Relaxed structures from a DFT study of these cases:
- (1-ethyl-1,4-cyclohexadiene)(ethylbenzene)ruthenium adsorbed on a full inhibitor layer of aniline (bound by aniline → C6H6N* + ½ H2; 4.5 per nm²) on bare TiN(100)
- the reaction Ru(PhEt)(Et-chd) → Ru(PhEt)* + Et-chd* (Ru(PhEt)(Et-chd) = (1-ethyl-1,4-cyclohexadiene)(ethylbenzene)ruthenium) at a full inhibitor layer of aniline (bound by aniline → C6H6N* + ½ H2; 4.5 per nm²) on bare TiN(100)
- the reaction [C6H6N]* + Ru(PhEt)(Et-chd) → [C6H6N]Ru(PhEt)* + Et-chd (Ru(PhEt)(Et-chd) = (1-ethyl-1,4-cyclohexadiene)(ethylbenzene)ruthenium) at a full inhibitor layer of aniline (bound by aniline → C6H6N* + ½ H2; 4.5 per nm²) on bare TiN(100)
- (1-ethyl-1,4-cyclohexadiene)(ethylbenzene)ruthenium adsorbed on a full inhibitor layer of aniline (bound by aniline → C6H6N* + ½ H2; 4.5 per nm²), less one molecule per cell, on bare TiN(100)
- the reaction [C6H6N]* + Ru(PhEt)(Et-chd) → [C6H6N]Ru(PhEt)* + Et-chd (Ru(PhEt)(Et-chd) = (1-ethyl-1,4-cyclohexadiene)(ethylbenzene)ruthenium) at a full inhibitor layer of aniline (bound by aniline → C6H6N* + ½ H2; 4.5 per nm²), less one molecule per cell, on bare TiN(100)
- the reaction Ru(PhEt)(Et-chd) → Ru(PhEt)* + Et-chd* (Ru(PhEt)(Et-chd) = (1-ethyl-1,4-cyclohexadiene)(ethylbenzene)ruthenium) at a full inhibitor layer of aniline (bound by aniline → C6H6N* + ½ H2; 4.5 per nm²), less one molecule per cell, on bare TiN(100)

They can include metastable forms and reference structures, such as a clean host or a free molecule. Learned potentials proposed many of the starting structures, and made any amorphous part.

A slab (C58H64N87RuTi80), relaxed in r2SCAN+rVV10 with the first 80 atoms held:
290
Lattice="13.3585 0 0 0 13.3585 0 0 0 30" pbc="T T F"
N 0 0 6
N 6.679 0 6
Ti 4.676 0.668 6
Ti 11.355 0.668 6
N 2.672 1.336 6
N 9.351 1.336 6
Ti 0.668 2.004 6
Ti 7.347 2.004 6
N 5.343 2.672 6
N 12.023 2.672 6
Ti 3.34 3.34 6
Ti 10.019 3.34 6
N 1.336 4.008 6
N 8.015 4.008 6
Ti 6.011 4.676 6
Ti 12.691 4.676 6
N 4.008 5.343 6
N 10.687 5.343 6
Ti 2.004 6.011 6
Ti 8.683 6.011 6
N 0 6.679 6
N 6.679 6.679 6
Ti 4.676 7.347 6
Ti 11.355 7.347 6
N 2.672 8.015 6
N 9.351 8.015 6
Ti 0.668 8.683 6
Ti 7.347 8.683 6
N 5.343 9.351 6
N 12.023 9.351 6
Ti 3.34 10.019 6
Ti 10.019 10.019 6
N 1.336 10.687 6
N 8.015 10.687 6
Ti 6.011 11.355 6
Ti 12.691 11.355 6
N 4.008 12.023 6
N 10.687 12.023 6
Ti 2.004 12.691 6
Ti 8.683 12.691 6
Ti 0 0 8.112
Ti 6.679 0 8.112
N 4.676 0.668 8.112
N 11.355 0.668 8.112
Ti 2.672 1.336 8.112
Ti 9.351 1.336 8.112
N 0.668 2.004 8.112
N 7.347 2.004 8.112
Ti 5.343 2.672 8.112
Ti 12.023 2.672 8.112
N 3.34 3.34 8.112
N 10.019 3.34 8.112
Ti 1.336 4.008 8.112
Ti 8.015 4.008 8.112
N 6.011 4.676 8.112
N 12.691 4.676 8.112
Ti 4.008 5.343 8.112
Ti 10.687 5.343 8.112
N 2.004 6.011 8.112
N 8.683 6.011 8.112
Ti 0 6.679 8.112
Ti 6.679 6.679 8.112
N 4.676 7.347 8.112
N 11.355 7.347 8.112
Ti 2.672 8.015 8.112
Ti 9.351 8.015 8.112
N 0.668 8.683 8.112
N 7.347 8.683 8.112
Ti 5.343 9.351 8.112
Ti 12.023 9.351 8.112
N 3.34 10.019 8.112
N 10.019 10.019 8.112
Ti 1.336 10.687 8.112
Ti 8.015 10.687 8.112
N 6.011 11.355 8.112
N 12.691 11.355 8.112
Ti 4.008 12.023 8.112
Ti 10.687 12.023 8.112
N 2.004 12.691 8.112
N 8.683 12.691 8.112
N 13.355 0.007 10.241
Ti 4.685 0.657 10.229
Ti 11.343 0.667 10.233
N 2.677 1.333 10.249
N 9.351 1.332 10.239
Ti 0.687 2.026 10.214
Ti 7.359 1.99 10.234
N 5.343 2.678 10.241
N 12.018 2.68 10.241
Ti 3.316 3.345 10.23
Ti 9.989 3.359 10.226
Ti 6.055 4.692 10.23
Ti 12.724 4.689 10.223
N 4.009 5.345 10.247
N 10.688 5.344 10.247
Ti 1.967 6.013 10.229
Ti 8.648 6.006 10.225
Ti 4.7 7.337 10.228
Ti 11.386 7.33 10.224
N 2.681 8.009 10.248
N 9.359 8.01 10.238
Ti 0.677 8.675 10.223
Ti 7.348 8.677 10.234
N 5.338 9.359 10.241
N 12.016 9.353 10.237
Ti 3.308 10.03 10.234
Ti 9.982 10.038 10.219
Ti 12.728 11.341 10.214
Ti 6.055 11.365 10.234
N 4.014 12.02 10.249
N 10.687 12.023 10.243
Ti 1.994 12.687 10.225
Ti 8.644 12.685 10.22
N 6.672 0.005 10.259
N 1.339 4.013 10.256
N 8.016 4.001 10.258
N 0.001 6.683 10.256
N 6.68 6.686 10.263
N 1.338 10.684 10.251
N 8.015 10.681 10.255
Ti 5.351 2.659 12.221
Ti 12.037 2.66 12.223
Ti 4.011 5.353 12.237
Ti 9.348 8.025 12.216
Ti 5.36 9.344 12.224
Ti 12.037 9.358 12.222
Ti 3.988 12.03 12.248
Ti 10.689 12.03 12.228
Ti 13.35 13.352 12.233
N 4.646 0.671 12.332
Ti 9.348 1.332 12.258
Ti 2.648 1.35 12.289
N 0.655 1.994 12.292
N 7.343 1.985 12.311
N 3.362 3.348 12.342
N 10.038 3.342 12.321
N 6.015 4.678 12.344
N 12.673 4.674 12.322
Ti 10.693 5.338 12.259
N 8.703 6.017 12.333
N 4.661 7.353 12.344
N 11.347 7.368 12.322
Ti 2.661 8.023 12.258
N 0.668 8.672 12.297
N 7.357 8.681 12.339
N 3.352 10.028 12.348
N 10.036 10.018 12.338
N 6.011 11.353 12.34
N 12.673 11.367 12.345
N 1.999 12.695 12.337
N 8.693 12.699 12.32
N 11.359 0.669 12.384
N 2.015 6.021 12.355
Ti 1.37 4.028 12.48
Ti 8.037 3.995 12.502
Ti 6.666 6.667 12.526
Ti 13.33 6.689 12.521
Ti 1.34 10.689 12.484
Ti 6.654 13.341 12.513
Ti 8.059 10.68 12.557
H 9.989 1.985 14.216
H 10.602 6.429 14.285
H 3.22 8.903 14.364
N 6.51 0.099 14.496
N 1.254 3.831 14.47
N 8.008 3.802 14.473
H 4.899 4.779 14.469
N 13.266 6.632 14.503
N 6.675 6.798 14.524
N 1.113 10.534 14.452
N 8.117 10.787 14.507
H 3.204 2.031 14.594
H 10.005 8.87 14.674
H 5.331 11.053 14.697
H 7.59 11.633 14.739
H 7.009 0.929 14.81
H 0.523 4.445 14.818
H 7.305 7.531 14.846
H 0.378 11.14 14.803
C 2.234 1.672 14.941
H 7.394 4.488 14.904
H 0.812 6.823 14.932
C 9.352 1.866 15.091
C 1.17 2.6 15.057
C 11.024 5.938 15.158
C 2.54 8.72 15.194
C 2.112 0.378 15.439
C 8.413 2.878 15.393
C 12.401 6.09 15.421
C 1.451 9.599 15.383
H 2.942 13.049 15.352
C 5.116 5.168 15.459
C 5.084 11.741 15.499
C 5.651 13.033 15.49
C 6.059 6.211 15.602
C 9.627 9.228 15.63
H 10.363 0.088 15.718
C 13.356 2.172 15.716
C 8.651 10.244 15.651
H 12.531 2.871 15.836
H 9.1 5.415 15.901
C 9.663 0.866 16.006
H 3.751 7.156 16.008
C 10.159 5.431 16.117
C 0.943 13.328 16.067
C 13.254 0.88 16.206
C 2.894 7.795 16.169
H 3.764 3.804 16.403
H 0.878 12.337 16.498
C 5.356 0.514 16.582
H 5.753 1.522 16.583
C 4.496 4.59 16.559
C 0.726 9.476 16.589
H 3.948 10.288 16.584
C 4.334 11.299 16.585
H 12.346 0.581 16.719
C 7.905 2.895 16.712
C 12.859 5.649 16.684
H 13.217 10.113 16.743
H 10.938 7.97 16.76
C 10.17 8.731 16.809
H 0.556 5.752 16.907
C 6.358 6.624 16.921
C 8.236 10.717 16.916
H 7.217 3.687 16.994
H 7.482 11.497 16.958
H 7.082 7.421 17.067
C 9.105 0.87 17.277
C 10.631 4.991 17.344
C 2.181 7.709 17.357
C 8.254 1.919 17.627
C 11.993 5.102 17.616
C 1.091 8.558 17.555
C 4.604 0.068 17.652
C 4.092 12.13 17.671
C 4.803 5.014 17.847
H 9.341 0.089 17.988
C 5.741 6.036 18.011
C 9.743 9.205 18.043
H 9.946 4.58 18.074
H 2.475 6.99 18.11
C 8.768 10.2 18.083
H 1.928 1.673 18.156
H 1.349 4.094 18.266
H 4.414 0.745 18.477
H 11.978 1.819 18.533
H 0.51 8.492 18.47
H 3.509 11.772 18.512
H 11.263 12.239 18.474
H 7.834 1.959 18.626
H 12.387 4.746 18.564
H 4.325 4.554 18.704
H 0.225 13.127 18.701
H 12.37 10.899 18.78
H 5.996 6.381 19.008
H 10.168 8.809 18.957
H 8.422 10.584 19.037
C 1.995 2.196 19.104
C 1.651 3.578 19.17
C 11.948 11.81 19.209
C 11.957 1.774 19.617
H 0.852 6.045 19.582
C 13.041 12.809 19.595
H 10.824 3.597 19.821
H 3.321 6.439 20.087
H 11.353 11.519 20.078
H 2.762 0.474 20.187
H 0.413 12.313 20.244
C 12.487 0.653 20.308
C 2.474 1.516 20.255
C 11.033 2.692 20.391
C 1.663 4.256 20.403
C 1.314 5.713 20.516
Ru 0.411 2.36 20.633
H 10.061 2.244 20.665
C 2.539 6.572 20.836
H 2.278 7.632 20.866
H 0.564 5.845 21.302
C 2.471 2.171 21.495
C 11.942 2.998 21.562
C 2.013 3.518 21.573
C 12.048 0.513 21.757
H 2.961 6.3 21.805
H 10.98 0.27 21.896
H 11.935 3.982 22.02
H 12.631 13.089 22.246
C 12.459 1.878 22.262
H 2.779 1.65 22.394
H 1.961 4.009 22.539
H 12.865 1.99 23.262

A slab (C42H42N87Ti80), relaxed in r2SCAN+rVV10 with the first 80 atoms held:
251
Lattice="13.3585 0 0 0 13.3585 0 0 0 27.5" pbc="T T F"
N 0 0 6
N 6.679 0 6
Ti 4.676 0.668 6
Ti 11.355 0.668 6
N 2.672 1.336 6
N 9.351 1.336 6
Ti 0.668 2.004 6
Ti 7.347 2.004 6
N 5.343 2.672 6
N 12.023 2.672 6
Ti 3.34 3.34 6
Ti 10.019 3.34 6
N 1.336 4.008 6
N 8.015 4.008 6
Ti 6.011 4.676 6
Ti 12.691 4.676 6
N 4.008 5.343 6
N 10.687 5.343 6
Ti 2.004 6.011 6
Ti 8.683 6.011 6
N 0 6.679 6
N 6.679 6.679 6
Ti 4.676 7.347 6
Ti 11.355 7.347 6
N 2.672 8.015 6
N 9.351 8.015 6
Ti 0.668 8.683 6
Ti 7.347 8.683 6
N 5.343 9.351 6
N 12.023 9.351 6
Ti 3.34 10.019 6
Ti 10.019 10.019 6
N 1.336 10.687 6
N 8.015 10.687 6
Ti 6.011 11.355 6
Ti 12.691 11.355 6
N 4.008 12.023 6
N 10.687 12.023 6
Ti 2.004 12.691 6
Ti 8.683 12.691 6
Ti 0 0 8.112
Ti 6.679 0 8.112
N 4.676 0.668 8.112
N 11.355 0.668 8.112
Ti 2.672 1.336 8.112
Ti 9.351 1.336 8.112
N 0.668 2.004 8.112
N 7.347 2.004 8.112
Ti 5.343 2.672 8.112
Ti 12.023 2.672 8.112
N 3.34 3.34 8.112
N 10.019 3.34 8.112
Ti 1.336 4.008 8.112
Ti 8.015 4.008 8.112
N 6.011 4.676 8.112
N 12.691 4.676 8.112
Ti 4.008 5.343 8.112
Ti 10.687 5.343 8.112
N 2.004 6.011 8.112
N 8.683 6.011 8.112
Ti 0 6.679 8.112
Ti 6.679 6.679 8.112
N 4.676 7.347 8.112
N 11.355 7.347 8.112
Ti 2.672 8.015 8.112
Ti 9.351 8.015 8.112
N 0.668 8.683 8.112
N 7.347 8.683 8.112
Ti 5.343 9.351 8.112
Ti 12.023 9.351 8.112
N 3.34 10.019 8.112
N 10.019 10.019 8.112
Ti 1.336 10.687 8.112
Ti 8.015 10.687 8.112
N 6.011 11.355 8.112
N 12.691 11.355 8.112
Ti 4.008 12.023 8.112
Ti 10.687 12.023 8.112
N 2.004 12.691 8.112
N 8.683 12.691 8.112
N 13.356 0.005 10.23
Ti 4.689 0.655 10.228
Ti 11.348 0.668 10.228
N 2.676 1.327 10.236
N 9.351 1.336 10.241
Ti 0.688 2.03 10.212
Ti 7.348 1.996 10.236
N 5.34 2.675 10.244
N 12.016 2.681 10.236
Ti 3.318 3.345 10.223
Ti 9.983 3.366 10.228
Ti 6.056 4.68 10.232
Ti 12.728 4.693 10.227
N 4.011 5.341 10.24
N 10.682 5.348 10.248
Ti 1.965 6.004 10.225
Ti 8.638 6.01 10.233
Ti 4.711 7.329 10.22
Ti 11.38 7.335 10.228
N 2.681 8.008 10.246
N 9.357 8.006 10.241
Ti 0.673 8.684 10.243
Ti 7.353 8.682 10.229
N 12.016 9.348 10.24
N 5.34 9.36 10.243
Ti 3.313 10.033 10.226
Ti 9.989 10.028 10.217
Ti 12.729 11.331 10.212
Ti 6.054 11.371 10.231
N 4.014 12.02 10.244
N 10.688 12.023 10.242
Ti 1.991 12.673 10.222
Ti 8.643 12.684 10.216
N 6.676 0.006 10.259
N 1.34 4.009 10.252
N 8.014 4.004 10.266
N 0.001 6.689 10.265
N 6.679 6.683 10.26
N 1.339 10.679 10.262
N 8.017 10.683 10.253
Ti 9.359 1.344 12.23
Ti 5.347 2.647 12.233
Ti 12.034 2.656 12.216
Ti 4.012 5.335 12.234
Ti 10.675 5.347 12.235
Ti 2.672 8.028 12.227
Ti 9.334 8.02 12.241
Ti 5.364 9.353 12.225
Ti 12.034 9.353 12.228
Ti 3.991 12.029 12.24
Ti 10.69 12.031 12.224
Ti 13.344 13.353 12.211
N 4.651 0.663 12.333
Ti 2.643 1.342 12.261
N 0.655 1.988 12.315
N 7.341 1.991 12.328
N 3.362 3.337 12.318
N 6 4.667 12.347
N 12.692 4.679 12.317
N 2.02 6.015 12.337
N 11.333 7.348 12.332
N 4.663 7.36 12.308
N 7.352 8.692 12.323
N 10.046 10.016 12.315
N 6.016 11.358 12.337
N 12.668 11.362 12.321
N 1.996 12.698 12.328
N 8.704 12.695 12.321
N 11.354 0.67 12.393
N 10.036 3.343 12.361
N 8.684 6.024 12.361
N 0.676 8.694 12.38
N 3.355 10.011 12.361
Ti 1.364 3.996 12.489
Ti 13.34 6.663 12.523
Ti 8.064 10.683 12.528
Ti 6.664 13.34 12.528
Ti 7.999 4.002 12.558
Ti 6.635 6.693 12.56
Ti 1.355 10.689 12.565
H 3.216 1.865 14.225
H 11.789 4.504 14.315
H 3.782 6.315 14.251
H 9.852 8.515 14.315
N 6.642 0.11 14.508
H 5.423 3.438 14.548
N 1.375 3.818 14.461
N 8.083 3.897 14.534
N 13.249 6.737 14.532
N 6.458 6.807 14.511
N 8.188 10.648 14.489
N 1.274 11.008 14.511
H 5.164 11.228 14.483
H 1.044 11.996 14.6
H 7.1 0.965 14.816
H 9.019 4.139 14.852
H 0.861 4.567 14.916
H 7.354 7.062 14.928
H 0.401 7.532 14.912
H 7.752 11.481 14.877
C 2.455 1.704 14.992
C 1.603 2.785 15.322
C 11.828 4.916 15.316
C 4.187 6.254 15.256
C 9.319 8.628 15.259
H 2.491 8.791 15.393
C 5.912 3.345 15.517
C 12.602 6.076 15.545
C 5.539 6.571 15.504
C 8.534 9.776 15.488
C 5.278 11.681 15.461
C 7.287 3.628 15.627
C 6.055 12.849 15.591
H 3.325 13.196 15.59
C 1.141 10.433 15.756
C 2.632 0.626 15.856
H 2.28 5.713 16.047
H 10.72 3.29 16.142
H 10.212 6.857 16.058
C 1.844 9.276 16.12
C 3.31 5.949 16.287
C 9.613 7.73 16.278
C 11.246 4.214 16.361
H 4.15 10.152 16.439
H 4.077 2.903 16.515
H 13.125 11.932 16.46
C 1.005 2.752 16.601
C 5.136 3.088 16.635
C 4.723 11.061 16.571
C 0.333 11.048 16.735
C 8.111 10.001 16.817
H 0.393 3.591 16.912
C 7.827 3.639 16.931
C 12.709 6.506 16.886
C 5.934 6.616 16.857
C 6.247 13.352 16.892
H 6.858 0.88 17.022
H 7.523 10.885 17.033
C 1.98 0.587 17.079
H 8.869 3.9 17.057
H 6.962 6.872 17.084
H 13.266 7.409 17.1
C 1.819 8.824 17.433
C 1.189 1.676 17.45
C 3.737 5.954 17.606
C 9.169 7.963 17.573
C 11.368 4.651 17.675
H 2.418 7.964 17.699
H 2.125 13.105 17.745
C 8.43 9.117 17.831
C 4.894 11.592 17.843
C 5.694 3.092 17.908
C 12.107 5.808 17.918
C 5.056 6.31 17.878
C 7.047 3.374 18.044
C 0.285 10.567 18.031
C 5.664 12.744 17.99
H 0.711 1.688 18.425
H 3.054 5.691 18.405
H 9.405 7.262 18.363
C 1.047 9.461 18.397
H 10.916 4.098 18.489
H 4.444 11.108 18.702
H 5.075 2.892 18.773
H 8.081 9.325 18.836
H 13.018 11.068 18.761
H 12.215 6.179 18.932
H 5.414 6.328 18.902
H 7.504 3.402 19.028
H 5.821 13.174 18.973
H 1.036 9.097 19.418

A slab (C58H64N87RuTi80), relaxed in r2SCAN+rVV10 with the first 80 atoms held:
290
Lattice="13.3585 0 0 0 13.3585 0 0 0 30" pbc="T T F"
N 0 0 6
N 6.679 0 6
Ti 4.676 0.668 6
Ti 11.355 0.668 6
N 2.672 1.336 6
N 9.351 1.336 6
Ti 0.668 2.004 6
Ti 7.347 2.004 6
N 5.343 2.672 6
N 12.023 2.672 6
Ti 3.34 3.34 6
Ti 10.019 3.34 6
N 1.336 4.008 6
N 8.015 4.008 6
Ti 6.011 4.676 6
Ti 12.691 4.676 6
N 4.008 5.343 6
N 10.687 5.343 6
Ti 2.004 6.011 6
Ti 8.683 6.011 6
N 0 6.679 6
N 6.679 6.679 6
Ti 4.676 7.347 6
Ti 11.355 7.347 6
N 2.672 8.015 6
N 9.351 8.015 6
Ti 0.668 8.683 6
Ti 7.347 8.683 6
N 5.343 9.351 6
N 12.023 9.351 6
Ti 3.34 10.019 6
Ti 10.019 10.019 6
N 1.336 10.687 6
N 8.015 10.687 6
Ti 6.011 11.355 6
Ti 12.691 11.355 6
N 4.008 12.023 6
N 10.687 12.023 6
Ti 2.004 12.691 6
Ti 8.683 12.691 6
Ti 0 0 8.112
Ti 6.679 0 8.112
N 4.676 0.668 8.112
N 11.355 0.668 8.112
Ti 2.672 1.336 8.112
Ti 9.351 1.336 8.112
N 0.668 2.004 8.112
N 7.347 2.004 8.112
Ti 5.343 2.672 8.112
Ti 12.023 2.672 8.112
N 3.34 3.34 8.112
N 10.019 3.34 8.112
Ti 1.336 4.008 8.112
Ti 8.015 4.008 8.112
N 6.011 4.676 8.112
N 12.691 4.676 8.112
Ti 4.008 5.343 8.112
Ti 10.687 5.343 8.112
N 2.004 6.011 8.112
N 8.683 6.011 8.112
Ti 0 6.679 8.112
Ti 6.679 6.679 8.112
N 4.676 7.347 8.112
N 11.355 7.347 8.112
Ti 2.672 8.015 8.112
Ti 9.351 8.015 8.112
N 0.668 8.683 8.112
N 7.347 8.683 8.112
Ti 5.343 9.351 8.112
Ti 12.023 9.351 8.112
N 3.34 10.019 8.112
N 10.019 10.019 8.112
Ti 1.336 10.687 8.112
Ti 8.015 10.687 8.112
N 6.011 11.355 8.112
N 12.691 11.355 8.112
Ti 4.008 12.023 8.112
Ti 10.687 12.023 8.112
N 2.004 12.691 8.112
N 8.683 12.691 8.112
Ti 4.7 0.656 10.217
N 2.682 1.334 10.234
Ti 0.677 2.029 10.208
Ti 7.34 2.004 10.221
N 5.339 2.678 10.244
Ti 3.322 3.357 10.231
Ti 9.991 3.359 10.22
Ti 6.049 4.682 10.229
Ti 12.733 4.697 10.214
N 4.009 5.342 10.245
N 10.683 5.349 10.246
Ti 1.967 6.001 10.229
Ti 8.637 6.016 10.23
Ti 4.708 7.324 10.225
Ti 11.378 7.339 10.228
N 2.682 8.006 10.239
N 9.356 8.007 10.244
Ti 0.673 8.672 10.229
Ti 7.349 8.677 10.227
N 12.017 9.35 10.236
N 5.337 9.359 10.242
Ti 3.308 10.032 10.231
Ti 9.981 10.022 10.213
Ti 12.732 11.336 10.216
Ti 6.05 11.371 10.23
N 4.016 12.02 10.24
Ti 1.999 12.675 10.204
Ti 8.647 12.685 10.223
N 0.001 0.003 10.256
N 6.678 0.005 10.26
Ti 11.357 0.665 10.254
N 9.35 1.337 10.26
N 12.019 2.683 10.264
N 1.341 4.008 10.256
N 8.015 4.007 10.261
N -0.001 6.684 10.269
N 6.676 6.682 10.256
N 1.34 10.678 10.255
N 8.012 10.681 10.256
N 10.688 12.018 10.265
N 11.355 0.668 12.194
Ti 2.69 1.358 12.23
Ti 5.352 2.654 12.235
Ti 10.684 5.358 12.221
Ti 2.67 8.027 12.218
Ti 12.042 9.34 12.221
Ti 5.354 9.358 12.227
Ti 3.993 12.029 12.23
N 4.654 0.666 12.325
Ti 9.324 1.359 12.285
N 0.68 2.003 12.276
N 7.354 2.003 12.334
Ti 12.044 2.696 12.309
N 10.028 3.361 12.325
N 5.998 4.667 12.337
Ti 4.005 5.323 12.254
N 2.02 6.009 12.328
N 11.336 7.349 12.342
N 4.662 7.364 12.31
Ti 9.33 8.017 12.252
N 0.678 8.678 12.321
N 7.342 8.676 12.303
N 10.037 10.028 12.344
N 12.7 11.336 12.321
Ti 10.685 11.991 12.298
N 2.006 12.706 12.329
N 8.684 12.68 12.301
Ti 0.025 13.345 12.296
N 3.36 3.328 12.353
N 12.677 4.685 12.374
N 8.688 6.026 12.355
N 3.346 10.019 12.368
N 5.998 11.36 12.365
Ti 1.355 3.98 12.517
Ti 8.01 4.024 12.527
Ti 6.632 6.695 12.544
Ti 13.342 6.664 12.536
Ti 1.353 10.677 12.532
Ti 8.027 10.678 12.509
Ti 6.648 13.331 12.529
Ru 11.336 0.653 14.111
H 1.824 1.215 14.185
H 3.803 6.39 14.195
H 9.893 8.677 14.289
N 6.677 0.187 14.492
N 1.336 3.833 14.495
N 8.146 4.024 14.516
N 6.481 6.722 14.501
N 0.065 6.935 14.522
N 7.918 10.495 14.492
N 1.222 10.786 14.524
H 5.572 3.285 14.574
H 7.232 1.018 14.668
H 0.606 7.788 14.656
H 3.266 9.07 14.697
H 9.034 4.426 14.806
H 0.513 11.479 14.751
H 1.008 4.704 14.902
H 7.384 6.915 14.934
H 7.237 11.136 14.892
H 4.623 11.858 14.856
H 11.995 4.723 15.059
C 2.021 1.604 15.179
C 4.202 6.154 15.176
C 9.253 8.572 15.165
H 8.763 1.679 15.327
C 8.265 9.55 15.416
H 10.531 10.671 15.382
H 9.047 12.527 15.404
C 1.681 2.941 15.471
C 6.079 3.246 15.536
C 5.56 6.391 15.461
C 9.716 1.227 15.551
H 10.684 3.144 15.634
C 7.413 3.684 15.627
C 9.882 13.186 15.616
C 2.811 9.329 15.65
C 1.751 10.255 15.676
H 12.257 10.798 15.66
C 6.22 13.052 15.692
C 10.817 2.08 15.75
C 12.992 6.503 15.752
C 5.13 12.173 15.767
C 12.234 5.327 15.931
H 2.251 5.785 15.922
H 10.41 6.935 15.917
C 11.154 12.621 15.903
H 2.554 13.022 15.887
C 12.085 1.538 16.049
C 11.283 11.135 16.021
C 12.244 0.137 16.131
C 9.624 7.647 16.136
C 2.334 0.686 16.169
H 12.936 2.184 16.196
C 3.296 5.857 16.181
H 13.231 13.107 16.34
H 4.332 2.56 16.544
C 5.359 2.88 16.657
C 7.669 9.538 16.699
C 1.637 3.283 16.844
C 5.942 6.284 16.814
H 0.573 8.132 16.795
H 4.213 8.179 16.767
C 3.347 8.821 16.822
C 6.829 0.069 16.908
H 7.645 0.778 16.893
C 7.976 3.751 16.919
C 13.336 7.235 16.908
H 6.905 10.274 16.927
H 8.989 4.127 17.027
C 1.264 10.625 16.951
H 3.773 11.13 17.027
H 0.466 11.35 17.022
C 4.652 11.746 16.994
H 1.305 4.274 17.125
H 6.981 6.439 17.062
C 11.845 4.929 17.207
H 11.285 4.013 17.341
C 9.034 7.662 17.392
C 2.325 1.058 17.507
C 3.696 5.744 17.502
H 11.191 9.599 17.544
C 11.073 10.681 17.465
C 8.057 8.624 17.659
C 1.956 2.363 17.829
C 5.037 5.962 17.805
H 10.069 10.943 17.802
C 5.938 2.942 17.921
C 7.249 3.386 18.042
H 9.337 6.947 18.148
C 2.821 9.159 18.065
C 1.774 10.072 18.116
H 11.79 11.156 18.139
C 6.374 12.957 18.125
C 12.942 6.828 18.168
C 5.268 12.117 18.181
H 2.586 0.341 18.276
H 2.977 5.521 18.28
C 12.187 5.669 18.333
H 7.579 8.65 18.633
H 5.365 2.652 18.793
H 5.386 5.879 18.829
H 1.908 2.672 18.867
H 7.714 3.458 19.02
H 13.236 7.421 19.026
H 3.244 8.738 18.969
H 6.869 13.279 19.035
H 1.355 10.377 19.069
H 4.873 11.767 19.127
H 11.881 5.337 19.318
H 9.861 9.397 19.58
H 8.051 10.783 19.861
H 12.167 9.07 20.57
C 10.059 9.382 20.647
H 11.249 7.61 20.74
H 5.827 10.573 20.929
H 6.649 9.011 20.991
C 7.996 10.717 20.951
C 11.288 8.654 21.086
H 7.993 11.747 21.329
C 6.681 10.042 21.353
C 9.213 10.005 21.468
H 6.551 10.018 22.435
C 11.498 8.696 22.564
H 12.376 8.192 22.956
C 9.428 10.026 22.955
H 9.452 11.069 23.303
C 10.666 9.312 23.398
H 8.556 9.595 23.467
H 10.874 9.306 24.464
